Relaxed point defects in Ga4SnO8 (C2/m)

Each is one defect in a periodic cell, named by the atoms that it adds and removes. Nearby atoms may have rearranged, and its site needn't be the most stable one. Unless it was free, the lattice is the bulk crystal's, which may come from another functional.

One interstitial O atom (Ga20O41Sn5, charge -2), loosely relaxed in r2SCAN:
66
Lattice="-5.3541 0 7.9573 -6.0663 7.7319 -0.0532 -6.0663 -7.7319 -0.0532" pbc="T T T"
Sn -5.979 -4.613 -0.01
Sn -5.979 -1.572 -0.011
Sn -6.168 1.52 -0.003
Sn -6.199 4.64 -0.009
Sn -0.101 0.035 0.051
O -7.293 -6.105 0.612
O -7.291 -0.075 0.612
O -7.111 -3.091 0.712
O -7.337 3.074 0.721
O -7.336 6.211 0.721
Ga -9.014 -3.09 1.027
O -5.057 4.642 1.685
O -5.112 -4.667 1.826
O -5.112 -1.514 1.826
O -11.303 0.062 1.758
O -5.235 1.491 1.809
O -9.096 -4.58 2.239
O -9.097 -1.599 2.238
Ga -8.035 -6.059 2.314
Ga -8.037 -0.119 2.313
O -9.087 4.642 2.341
Ga -8.128 3.085 2.403
Ga -8.129 6.2 2.404
O -2.912 0.087 2.606
O -8.979 1.466 2.554
Ga -10.92 -1.493 2.847
Ga -10.889 1.568 2.934
Ga -4.852 3.047 2.9
Ga -4.909 -3.092 2.997
Ga -4.823 -0.016 2.984
O -12.76 -1.505 3.557
O -12.814 1.57 3.604
O -6.692 3.057 3.61
O -6.747 -0.019 3.656
O -6.643 -3.091 3.768
O -10.715 -3.09 4.19
O -10.7 0.02 4.27
O -4.632 1.53 4.322
O -4.57 -1.508 4.427
O -10.636 3.058 4.376
O -8.4 4.642 4.842
Ga -12.572 -3.09 4.978
Ga -6.508 -1.588 5.016
Ga -12.61 0 4.993
Ga -6.539 1.551 5.049
Ga -12.576 3.139 4.964
O -8.482 -4.688 5.323
O -8.481 -1.498 5.323
Ga -9.364 -3.093 5.503
O -14.494 -0.082 5.453
O -8.426 1.629 5.505
Ga -9.387 -6.257 5.621
Ga -9.385 0.071 5.62
Ga -9.248 3.266 5.841
Ga -9.251 6.014 5.84
O -12.211 -4.625 6.09
O -12.212 -1.556 6.089
O -12.391 1.533 6.119
O -6.324 0.015 6.172
O -12.485 4.641 6.207
O -10.112 -3.092 7.228
O -8.55 4.639 7.214
O -10.211 -6.209 7.278
O -10.211 0.027 7.278
O -10.429 3.036 7.275
O -10.43 6.246 7.276

One interstitial O atom (Ga20O41Sn5), loosely relaxed in r2SCAN:
66
Lattice="-5.3541 0 7.9573 -6.0663 7.7319 -0.0532 -6.0663 -7.7319 -0.0532" pbc="T T T"
Sn -5.971 -4.664 -0.051
Sn -12.113 -0.006 -0.094
Sn -6.073 1.517 -0.023
O -7.236 -6.16 0.611
O -7.223 -3.125 0.559
O -7.242 -0.056 0.606
O -7.303 3.071 0.582
O -7.291 6.174 0.573
O -4.975 -4.712 1.71
O -5.174 -1.598 1.796
O -11.369 -0.003 1.761
O -5.253 1.513 1.811
O -5.219 4.602 1.763
Ga -8.355 -3.066 1.987
O -9.187 -1.456 2.15
Ga -8.018 -6.185 2.292
Ga -8.025 -0.043 2.278
Ga -8.046 3.059 2.281
Ga -8.033 6.196 2.269
O -9.075 -4.683 2.373
O -2.947 -0.002 2.508
O -8.97 1.501 2.505
O -8.951 4.633 2.504
Ga -10.974 -1.56 2.831
Ga -4.76 -3.159 2.854
Ga -4.858 -0.035 2.904
Ga -10.877 1.502 2.851
Ga -4.882 3.059 2.901
O -6.592 -3.721 3.351
O -12.818 -1.586 3.584
O -12.797 1.444 3.592
O -6.746 3.088 3.644
O -7.478 -2.591 3.651
O -6.756 0.016 3.653
O -10.665 -3.094 4.2
O -10.685 -0.039 4.232
O -10.639 3.002 4.25
O -4.706 -1.624 4.279
O -4.63 1.519 4.278
Ga -12.578 -3.113 4.982
Ga -12.613 -0.056 4.954
Ga -6.523 1.554 5.018
Ga -12.561 2.975 4.993
Ga -6.581 -1.486 5.085
O -14.528 -0.053 5.32
O -8.419 -4.684 5.379
O -8.426 4.628 5.438
Ga -9.33 -3.095 5.533
O -8.41 1.537 5.46
Ga -9.397 -6.22 5.574
O -8.452 -1.488 5.611
Ga -9.435 0.03 5.618
Ga -9.372 3.076 5.612
Ga -9.442 6.147 5.567
O -12.291 4.605 6.005
O -12.212 -4.653 6.075
O -12.23 -1.567 6.073
O -6.155 0.025 6.138
O -12.271 1.468 6.099
O -10.156 -3.113 7.225
O -10.226 6.149 7.246
O -10.15 -6.234 7.258
O -10.182 0.015 7.304
O -10.231 3.075 7.257
Sn -11.353 -1.571 7.898
Sn -11.455 4.618 7.879

One interstitial O atom (Ga20O41Sn5, charge +2, atomic moments summing to 1.8 μB), loosely relaxed in r2SCAN:
66
Lattice="-5.3541 0 7.9573 -6.0663 7.7319 -0.0532 -6.0663 -7.7319 -0.0532" pbc="T T T"
Sn -12.127 -0.007 -0.088
Sn -6.057 1.561 -0.036
O -7.255 -6.183 0.584
O -7.252 -3.091 0.559
O -7.253 0.003 0.581
O -7.261 6.162 0.65
O -7.259 3.121 0.65
O -9.965 -3.079 0.77
O -4.987 4.638 1.555
O -11.235 -0.022 1.74
O -5.178 -4.635 1.757
O -5.179 -1.549 1.758
O -5.165 1.572 1.793
Ga -8.05 -6.197 2.246
Ga -8.017 -3.09 2.237
Ga -8.049 0.013 2.242
Ga -8.067 3.095 2.321
Ga -8.071 6.181 2.322
O -9.02 -4.64 2.453
O -9.025 -1.542 2.45
O -2.947 -0.001 2.535
O -9.014 1.548 2.481
O -9.02 4.637 2.501
Ga -10.922 1.576 2.821
Ga -4.863 -3.093 2.871
Ga -4.856 -0.028 2.872
Ga -10.865 -1.381 3.042
Ga -4.79 2.933 3.091
O -12.761 -1.58 3.538
O -6.748 -3.089 3.557
O -6.755 0.024 3.603
O -12.82 1.525 3.551
O -6.69 3.127 3.591
O -10.686 -3.09 4.125
O -10.746 3.108 4.216
O -4.677 -1.558 4.272
O -10.716 0.08 4.28
O -4.649 1.468 4.33
Ga -12.664 3.056 4.848
Ga -6.596 -1.505 4.905
Ga -12.605 -3.094 4.955
Ga -12.617 0.029 5.008
Ga -6.55 1.524 5.057
O -8.502 -4.671 5.29
O -8.502 -1.508 5.289
O -14.508 -0.038 5.356
O -8.443 1.593 5.409
O -8.437 4.641 5.394
Ga -9.39 -3.089 5.545
Ga -9.438 3.118 5.543
Ga -9.432 6.168 5.545
Ga -9.391 -6.224 5.622
Ga -9.39 0.046 5.627
O -12.21 -4.638 6.037
O -6.462 -3.091 5.975
O -12.211 -1.546 6.037
O -6.252 -0.037 6.149
O -12.311 1.589 6.092
O -10.159 -3.092 7.22
O -10.32 3.179 7.191
O -10.324 6.108 7.188
O -10.187 -6.22 7.277
O -10.186 0.037 7.281
Sn -11.719 4.641 7.657
Sn -11.378 -4.633 7.885
Sn -11.378 -1.551 7.885

One interstitial O atom (Ga20O41Sn5, charge -1, atomic moments summing to 0.8 μB), loosely relaxed in r2SCAN:
66
Lattice="-5.3541 0 7.9573 -6.0663 7.7319 -0.0532 -6.0663 -7.7319 -0.0532" pbc="T T T"
Sn -6.013 -4.627 -0.031
Sn -6.008 -1.55 -0.031
Sn -0.043 0.022 0.023
Sn -6.123 1.543 -0.025
Sn -6.123 4.641 -0.02
O -7.284 -6.139 0.609
O -7.285 -0.038 0.606
O -7.097 -3.082 0.738
O -7.296 3.098 0.679
O -7.285 6.195 0.677
Ga -8.918 -3.108 1.379
O -11.299 0.028 1.746
O -5.038 4.64 1.73
O -5.12 -4.667 1.784
O -5.118 -1.506 1.785
O -5.237 1.529 1.801
Ga -8.033 -6.11 2.303
Ga -8.033 -0.077 2.302
Ga -8.118 3.083 2.34
Ga -8.116 6.201 2.336
O -9.08 -4.627 2.437
O -9.081 -1.564 2.403
O -9.07 4.644 2.422
O -8.996 1.488 2.509
O -2.931 0.06 2.563
Ga -4.941 -3.088 2.905
Ga -10.95 -1.493 2.888
Ga -4.84 0.001 2.937
Ga -10.906 1.557 2.881
Ga -4.885 3.048 2.951
O -12.811 -1.537 3.568
O -6.75 -0.002 3.646
O -12.813 1.555 3.594
O -6.747 3.093 3.624
O -6.653 -3.09 3.731
O -10.747 -3.086 4.227
O -4.614 -1.477 4.327
O -10.722 0.004 4.261
O -4.655 1.547 4.317
O -10.67 3.032 4.279
Ga -12.596 3.147 4.932
Ga -12.612 -3.086 4.984
Ga -6.537 -1.595 4.983
Ga -12.617 0.021 4.992
Ga -6.545 1.533 5.05
O -8.476 4.653 5.098
O -8.465 -4.65 5.368
O -8.469 -1.521 5.361
O -14.508 -0.014 5.39
Ga -9.392 -3.087 5.526
O -8.436 1.571 5.45
Ga -9.4 -6.196 5.603
Ga -9.404 0.026 5.602
Ga -9.39 6.157 5.638
Ga -9.371 3.139 5.652
O -12.252 -4.631 6.086
O -12.273 -1.545 6.095
O -12.334 1.562 6.101
O -6.259 -0.011 6.154
O -12.367 4.646 6.165
O -10.158 -3.088 7.228
O -10.317 3.078 7.239
O -10.201 -6.199 7.267
O -10.209 0.03 7.265
O -10.291 6.207 7.253
O -14.456 -3.241 7.54

One interstitial O atom (Ga20O41Sn5, charge +1, atomic moments summing to 0.9 μB), loosely relaxed in r2SCAN:
66
Lattice="-5.3541 0 7.9573 -6.0663 7.7319 -0.0532 -6.0663 -7.7319 -0.0532" pbc="T T T"
Sn -6.082 1.55 -0.054
O -7.274 -6.182 0.589
O -7.234 -3.092 0.58
O -7.279 0 0.591
O -7.24 3.134 0.635
O -7.237 6.152 0.64
O -9.8 -3.094 0.832
O -4.928 4.644 1.566
O -11.234 -0.013 1.72
O -5.181 -4.643 1.752
O -5.184 -1.536 1.752
O -5.174 1.565 1.773
Ga -8.116 -3.089 2.214
Ga -8.045 -6.209 2.265
Ga -8.048 0.032 2.268
Ga -8.075 3.112 2.287
Ga -8.074 6.174 2.292
O -2.953 -0.012 2.511
O -9.02 1.567 2.462
O -9.043 4.643 2.48
O -9.004 -4.685 2.564
O -9.002 -1.495 2.578
Ga -10.926 1.566 2.822
Ga -4.9 -3.089 2.862
Ga -4.859 -0.014 2.874
Ga -10.874 -1.422 2.976
Ga -4.807 2.971 3.03
O -12.77 -1.589 3.522
O -6.784 -3.089 3.557
O -6.744 0.036 3.608
O -12.81 1.516 3.553
O -6.705 3.139 3.572
O -10.704 -3.092 4.158
O -10.751 3.103 4.205
O -4.684 -1.553 4.259
O -10.724 0.059 4.272
O -4.657 1.492 4.323
Ga -12.612 -3.094 4.949
Ga -6.591 -1.52 4.934
Ga -12.658 3.073 4.881
Ga -12.615 0.02 4.986
Ga -6.548 1.528 5.041
O -14.517 -0.031 5.311
O -8.483 -4.655 5.362
O -8.481 -1.527 5.372
O -8.451 1.58 5.368
O -8.451 4.64 5.367
Ga -9.44 3.108 5.533
Ga -9.437 6.174 5.534
Ga -9.393 -6.213 5.601
Ga -9.406 -3.091 5.552
Ga -9.394 0.03 5.604
O -12.252 -4.638 6.045
O -12.252 -1.548 6.044
O -12.416 4.641 5.963
O -6.27 -0.018 6.141
O -12.344 1.567 6.087
O -10.192 -3.091 7.222
O -10.301 3.109 7.174
O -10.293 6.169 7.177
O -10.2 -6.21 7.257
O -10.207 0.028 7.257
Sn -11.564 4.642 7.716
Sn -11.395 -4.641 7.886
Sn -11.398 -1.543 7.887
Sn -5.362 0 7.956
